Relaxed structures from a DFT study of cyclo[C(CHCH2)CCHCHCH] adsorbed on Ru(10-15)

They can include metastable forms and reference structures, such as a clean host or a free molecule. Learned potentials proposed many of the starting structures, and made any amorphous part.

A slab (C7H6Ru80), relaxed in rev-vdW-DF2 with the first 40 atoms held:
93
Lattice="12.5651 0 0 -1.1695 10.7792 0 0 0 22.5" pbc="T T F"
Ru 6.883 0.747 6
Ru 6.591 3.442 6
Ru 6.299 6.136 6
Ru 6.006 8.831 6
Ru 0.308 0.034 6.134
Ru 0.016 2.728 6.134
Ru -0.276 5.423 6.134
Ru -0.569 8.118 6.134
Ru 4.544 1.856 6.804
Ru 4.252 4.551 6.804
Ru 3.96 7.246 6.804
Ru 3.667 9.941 6.804
Ru 10.535 1.143 6.937
Ru 10.242 3.838 6.937
Ru 9.95 6.533 6.937
Ru 9.657 9.227 6.937
Ru 2.498 0.271 7.607
Ru 2.205 2.966 7.607
Ru 1.913 5.661 7.607
Ru 1.621 8.355 7.607
Ru 8.196 2.252 7.741
Ru 7.903 4.947 7.741
Ru 7.611 7.642 7.741
Ru 7.318 10.337 7.741
Ru 0.159 1.381 8.411
Ru -0.134 4.075 8.411
Ru -0.426 6.77 8.411
Ru -0.718 9.465 8.411
Ru 6.149 0.667 8.544
Ru 5.857 3.362 8.544
Ru 5.564 6.057 8.544
Ru 5.272 8.752 8.544
Ru 10.385 2.49 9.214
Ru 10.092 5.185 9.214
Ru 9.8 7.88 9.214
Ru 9.508 10.574 9.214
Ru 3.81 1.777 9.348
Ru 3.518 4.471 9.348
Ru 3.225 7.166 9.348
Ru 2.933 9.861 9.348
Ru 8.339 0.908 10.006
Ru 8.061 3.605 10.005
Ru 7.75 6.291 10.014
Ru 7.476 8.986 10.016
Ru 1.771 0.188 10.109
Ru 1.479 2.884 10.111
Ru 1.184 5.577 10.107
Ru 0.891 8.274 10.107
Ru 6.002 2.005 10.794
Ru 5.697 4.708 10.791
Ru 5.39 7.418 10.779
Ru 5.128 10.105 10.792
Ru 11.97 1.296 10.931
Ru 11.395 6.691 10.945
Ru 11.089 9.378 10.94
Ru 11.678 3.992 10.952
Ru 3.929 0.438 11.645
Ru 3.643 3.122 11.63
Ru 3.049 8.516 11.645
Ru 9.646 2.384 11.714
Ru 3.346 5.808 11.654
Ru 8.743 10.506 11.734
Ru 9.337 5.091 11.78
Ru 9.051 7.806 11.752
Ru 1.574 1.524 12.319
Ru 1.306 4.221 12.329
Ru 1.029 6.921 12.326
Ru 0.713 9.615 12.325
Ru 7.549 0.794 12.467
Ru 6.908 6.252 12.505
Ru 6.643 8.939 12.465
Ru 7.253 3.487 12.563
Ru 11.926 2.61 13.091
Ru 11.715 5.356 13.114
Ru 11.401 8.033 13.133
Ru 11.034 10.759 13.085
Ru 5.274 1.899 13.232
Ru 4.988 4.659 13.244
Ru 4.706 7.341 13.226
Ru 4.425 10.028 13.225
C 8.543 6.403 13.677
C 9.236 5.188 14.115
C 9.313 7.549 14.189
C 8.559 3.9 14.304
H 9.23 3.066 14.547
H 8.834 8.487 14.472
C 7.184 3.765 14.718
C 10.468 5.571 14.821
C 10.489 7.035 14.878
H 6.664 4.673 15.07
H 6.936 2.86 15.285
H 10.877 4.958 15.632
H 10.979 7.569 15.699

A slab (C7H6Ru80), relaxed in rev-vdW-DF2 with the first 40 atoms held:
93
Lattice="12.5651 0 0 -1.1695 10.7792 0 0 0 22.5" pbc="T T F"
Ru 6.883 0.747 6
Ru 6.591 3.442 6
Ru 6.299 6.136 6
Ru 6.006 8.831 6
Ru 0.308 0.034 6.134
Ru 0.016 2.728 6.134
Ru -0.276 5.423 6.134
Ru -0.569 8.118 6.134
Ru 4.544 1.856 6.804
Ru 4.252 4.551 6.804
Ru 3.96 7.246 6.804
Ru 3.667 9.941 6.804
Ru 10.535 1.143 6.937
Ru 10.242 3.838 6.937
Ru 9.95 6.533 6.937
Ru 9.657 9.227 6.937
Ru 2.498 0.271 7.607
Ru 2.205 2.966 7.607
Ru 1.913 5.661 7.607
Ru 1.621 8.355 7.607
Ru 8.196 2.252 7.741
Ru 7.903 4.947 7.741
Ru 7.611 7.642 7.741
Ru 7.318 10.337 7.741
Ru 0.159 1.381 8.411
Ru -0.134 4.075 8.411
Ru -0.426 6.77 8.411
Ru -0.718 9.465 8.411
Ru 6.149 0.667 8.544
Ru 5.857 3.362 8.544
Ru 5.564 6.057 8.544
Ru 5.272 8.752 8.544
Ru 10.385 2.49 9.214
Ru 10.092 5.185 9.214
Ru 9.8 7.88 9.214
Ru 9.508 10.574 9.214
Ru 3.81 1.777 9.348
Ru 3.518 4.471 9.348
Ru 3.225 7.166 9.348
Ru 2.933 9.861 9.348
Ru 8.35 0.91 10.02
Ru 8.045 3.609 10.018
Ru 7.768 6.298 10.018
Ru 7.479 8.981 10.022
Ru 1.764 0.194 10.106
Ru 1.478 2.88 10.107
Ru 1.178 5.585 10.105
Ru 0.891 8.277 10.107
Ru 5.987 2.008 10.783
Ru 5.692 4.704 10.8
Ru 5.405 7.417 10.786
Ru 5.124 10.092 10.796
Ru 11.959 1.306 10.942
Ru 11.684 3.986 10.948
Ru 11.386 6.686 10.949
Ru 11.092 9.374 10.939
Ru 3.927 0.426 11.633
Ru 3.636 3.114 11.629
Ru 3.341 5.817 11.632
Ru 3.048 8.513 11.632
Ru 8.749 10.498 11.73
Ru 9.629 2.396 11.765
Ru 9.347 5.104 11.781
Ru 9.027 7.825 11.841
Ru 1.585 1.523 12.327
Ru 1.331 4.229 12.317
Ru 1.023 6.943 12.331
Ru 0.712 9.63 12.315
Ru 7.519 0.781 12.468
Ru 6.882 6.205 12.533
Ru 6.639 8.94 12.476
Ru 7.182 3.481 12.56
Ru 11.992 2.673 13.144
Ru 11.781 5.341 13.106
Ru 11.358 8.079 13.108
Ru 11.051 10.735 13.087
Ru 5.285 1.926 13.231
Ru 4.959 4.612 13.238
Ru 4.684 7.34 13.225
Ru 4.411 10.021 13.233
C 8.866 3.688 13.67
C 8.668 6.234 13.873
C 9.267 7.563 14.034
C 9.412 5 14.058
C 9.792 2.683 14.203
H 7.591 6.155 14.31
H 9.478 1.674 14.466
H 8.625 8.31 14.516
H 10.247 7.533 14.634
C 10.652 4.811 14.819
C 10.871 3.364 14.9
H 10.943 5.481 15.636
H 11.415 2.911 15.735

A slab (C7H6Ru80), relaxed in rev-vdW-DF2 with the first 40 atoms held:
93
Lattice="12.5651 0 0 -1.1695 10.7792 0 0 0 22.5" pbc="T T F"
Ru 6.883 0.747 6
Ru 6.591 3.442 6
Ru 6.299 6.136 6
Ru 6.006 8.831 6
Ru 0.308 0.034 6.134
Ru 0.016 2.728 6.134
Ru -0.276 5.423 6.134
Ru -0.569 8.118 6.134
Ru 4.544 1.856 6.804
Ru 4.252 4.551 6.804
Ru 3.96 7.246 6.804
Ru 3.667 9.941 6.804
Ru 10.535 1.143 6.937
Ru 10.242 3.838 6.937
Ru 9.95 6.533 6.937
Ru 9.657 9.227 6.937
Ru 2.498 0.271 7.607
Ru 2.205 2.966 7.607
Ru 1.913 5.661 7.607
Ru 1.621 8.355 7.607
Ru 8.196 2.252 7.741
Ru 7.903 4.947 7.741
Ru 7.611 7.642 7.741
Ru 7.318 10.337 7.741
Ru 0.159 1.381 8.411
Ru -0.134 4.075 8.411
Ru -0.426 6.77 8.411
Ru -0.718 9.465 8.411
Ru 6.149 0.667 8.544
Ru 5.857 3.362 8.544
Ru 5.564 6.057 8.544
Ru 5.272 8.752 8.544
Ru 10.385 2.49 9.214
Ru 10.092 5.185 9.214
Ru 9.8 7.88 9.214
Ru 9.508 10.574 9.214
Ru 3.81 1.777 9.348
Ru 3.518 4.471 9.348
Ru 3.225 7.166 9.348
Ru 2.933 9.861 9.348
Ru 8.347 0.914 10.022
Ru 8.041 3.595 10.014
Ru 7.768 6.292 10.02
Ru 7.467 8.989 10.012
Ru 1.772 0.191 10.11
Ru 1.476 2.883 10.104
Ru 1.184 5.577 10.108
Ru 0.894 8.272 10.106
Ru 5.984 2.01 10.787
Ru 5.695 4.723 10.785
Ru 5.423 7.407 10.797
Ru 5.108 10.087 10.778
Ru 11.693 3.998 10.939
Ru 11.379 6.684 10.939
Ru 11.092 9.385 10.94
Ru 11.979 1.295 10.959
Ru 3.943 0.423 11.622
Ru 3.642 3.112 11.643
Ru 3.34 5.821 11.639
Ru 3.051 8.518 11.64
Ru 9.346 5.117 11.748
Ru 9.047 7.794 11.729
Ru 8.758 10.471 11.741
Ru 9.632 2.413 11.778
Ru 1.614 1.542 12.329
Ru 1.323 4.22 12.325
Ru 1.003 6.927 12.319
Ru 0.708 9.599 12.317
Ru 7.18 3.54 12.538
Ru 6.938 6.246 12.472
Ru 6.645 8.884 12.479
Ru 7.593 0.812 12.557
Ru 12.005 2.659 13.113
Ru 11.697 5.341 13.131
Ru 11.336 8.057 13.088
Ru 11.118 10.706 13.11
Ru 5.281 1.94 13.239
Ru 4.992 4.642 13.231
Ru 4.707 7.334 13.23
Ru 4.396 10.015 13.23
C 8.858 3.738 13.643
H 9.021 10.633 13.796
C 7.897 10.748 14.017
C 9.509 2.491 14.064
C 9.646 4.862 14.183
C 8.656 1.307 14.352
H 9.18 5.798 14.491
H 7.572 9.914 14.655
C 10.738 2.839 14.805
C 10.799 4.3 14.877
H 7.969 1.433 15.2
H 11.118 2.207 15.615
H 11.307 4.814 15.699

A slab (C7H6Ru80), relaxed in rev-vdW-DF2 with the first 40 atoms held:
93
Lattice="12.5651 0 0 -1.1695 10.7792 0 0 0 22.5" pbc="T T F"
Ru 6.883 0.747 6
Ru 6.591 3.442 6
Ru 6.299 6.136 6
Ru 6.006 8.831 6
Ru 0.308 0.034 6.134
Ru 0.016 2.728 6.134
Ru -0.276 5.423 6.134
Ru -0.569 8.118 6.134
Ru 4.544 1.856 6.804
Ru 4.252 4.551 6.804
Ru 3.96 7.246 6.804
Ru 3.667 9.941 6.804
Ru 10.535 1.143 6.937
Ru 10.242 3.838 6.937
Ru 9.95 6.533 6.937
Ru 9.657 9.227 6.937
Ru 2.498 0.271 7.607
Ru 2.205 2.966 7.607
Ru 1.913 5.661 7.607
Ru 1.621 8.355 7.607
Ru 8.196 2.252 7.741
Ru 7.903 4.947 7.741
Ru 7.611 7.642 7.741
Ru 7.318 10.337 7.741
Ru 0.159 1.381 8.411
Ru -0.134 4.075 8.411
Ru -0.426 6.77 8.411
Ru -0.718 9.465 8.411
Ru 6.149 0.667 8.544
Ru 5.857 3.362 8.544
Ru 5.564 6.057 8.544
Ru 5.272 8.752 8.544
Ru 10.385 2.49 9.214
Ru 10.092 5.185 9.214
Ru 9.8 7.88 9.214
Ru 9.508 10.574 9.214
Ru 3.81 1.777 9.348
Ru 3.518 4.471 9.348
Ru 3.225 7.166 9.348
Ru 2.933 9.861 9.348
Ru 8.341 0.898 10.004
Ru 8.052 3.595 10.009
Ru 7.773 6.29 10.018
Ru 7.481 8.985 10.016
Ru 1.765 0.191 10.13
Ru 1.471 2.883 10.118
Ru 1.18 5.581 10.11
Ru 0.885 8.274 10.114
Ru 5.997 2.016 10.801
Ru 5.711 4.711 10.805
Ru 5.412 7.405 10.799
Ru 5.121 10.102 10.798
Ru 11.968 1.308 10.949
Ru 11.402 6.716 10.931
Ru 11.686 3.99 10.954
Ru 11.09 9.382 10.959
Ru 3.924 0.429 11.633
Ru 3.632 3.112 11.64
Ru 3.341 5.816 11.633
Ru 3.048 8.517 11.636
Ru 9.625 2.383 11.713
Ru 8.745 10.498 11.735
Ru 9.305 5.063 11.783
Ru 9.036 7.798 11.805
Ru 1.565 1.536 12.343
Ru 1.315 4.229 12.326
Ru 1.034 6.921 12.325
Ru 0.7 9.618 12.345
Ru 7.54 0.816 12.471
Ru 7.231 3.492 12.484
Ru 6.928 6.201 12.488
Ru 6.641 8.939 12.469
Ru 11.896 2.664 13.129
Ru 11.681 5.386 13.114
Ru 11.37 8.061 13.133
Ru 11.004 10.746 13.093
Ru 5.302 1.935 13.237
Ru 4.991 4.627 13.234
Ru 4.701 7.336 13.228
Ru 4.424 10.024 13.234
C 9.412 5.611 13.745
C 9.036 7.045 13.896
H 7.976 7.261 14.213
H 9.545 2.616 14.547
C 10.599 2.729 14.829
C 10.416 5.302 14.774
C 10.052 7.656 14.794
C 11.097 4.056 15.065
C 10.914 6.596 15.237
H 9.861 8.56 15.378
H 10.95 1.948 15.515
H 11.932 4.158 15.765
H 11.682 6.702 16.003

A slab (C7H6Ru80), relaxed in rev-vdW-DF2 with the first 40 atoms held:
93
Lattice="12.5651 0 0 -1.1695 10.7792 0 0 0 22.5" pbc="T T F"
Ru 6.883 0.747 6
Ru 6.591 3.442 6
Ru 6.299 6.136 6
Ru 6.006 8.831 6
Ru 0.308 0.034 6.134
Ru 0.016 2.728 6.134
Ru -0.276 5.423 6.134
Ru -0.569 8.118 6.134
Ru 4.544 1.856 6.804
Ru 4.252 4.551 6.804
Ru 3.96 7.246 6.804
Ru 3.667 9.941 6.804
Ru 10.535 1.143 6.937
Ru 10.242 3.838 6.937
Ru 9.95 6.533 6.937
Ru 9.657 9.227 6.937
Ru 2.498 0.271 7.607
Ru 2.205 2.966 7.607
Ru 1.913 5.661 7.607
Ru 1.621 8.355 7.607
Ru 8.196 2.252 7.741
Ru 7.903 4.947 7.741
Ru 7.611 7.642 7.741
Ru 7.318 10.337 7.741
Ru 0.159 1.381 8.411
Ru -0.134 4.075 8.411
Ru -0.426 6.77 8.411
Ru -0.718 9.465 8.411
Ru 6.149 0.667 8.544
Ru 5.857 3.362 8.544
Ru 5.564 6.057 8.544
Ru 5.272 8.752 8.544
Ru 10.385 2.49 9.214
Ru 10.092 5.185 9.214
Ru 9.8 7.88 9.214
Ru 9.508 10.574 9.214
Ru 3.81 1.777 9.348
Ru 3.518 4.471 9.348
Ru 3.225 7.166 9.348
Ru 2.933 9.861 9.348
Ru 8.339 0.903 10.006
Ru 8.042 3.613 10.024
Ru 7.766 6.287 10.01
Ru 7.464 8.989 10.003
Ru 1.773 0.187 10.12
Ru 1.472 2.883 10.117
Ru 1.184 5.575 10.119
Ru 0.889 8.271 10.114
Ru 5.984 2.009 10.786
Ru 5.712 4.7 10.806
Ru 5.408 7.413 10.803
Ru 5.128 10.091 10.798
Ru 11.695 4.004 10.925
Ru 11.384 6.703 10.932
Ru 11.975 1.307 10.961
Ru 11.093 9.382 10.957
Ru 3.933 0.423 11.645
Ru 3.642 3.113 11.644
Ru 3.342 5.814 11.65
Ru 3.052 8.505 11.641
Ru 9.64 2.387 11.665
Ru 9.053 7.827 11.693
Ru 8.742 10.483 11.719
Ru 9.319 5.122 11.838
Ru 1.607 1.521 12.328
Ru 1.301 4.218 12.334
Ru 0.987 6.898 12.338
Ru 0.691 9.612 12.331
Ru 7.543 0.805 12.465
Ru 6.958 6.243 12.489
Ru 6.668 8.923 12.474
Ru 7.285 3.49 12.58
Ru 11.837 2.592 13.141
Ru 11.674 5.351 13.136
Ru 11.323 8.051 13.112
Ru 11.048 10.736 13.113
Ru 5.318 1.944 13.234
Ru 4.995 4.63 13.237
Ru 4.709 7.33 13.235
Ru 4.439 10.023 13.232
C 8.848 4.142 13.788
C 8.862 5.587 13.954
H 7.929 6.161 14.252
H 9.54 1.559 14.447
C 10.067 3.636 14.496
C 10.351 2.25 14.706
C 10.108 5.999 14.654
C 10.789 4.784 15.038
C 11.598 1.694 15.141
H 10.172 6.924 15.237
H 11.596 0.612 15.372
H 12.306 2.256 15.757
H 11.522 4.711 15.842
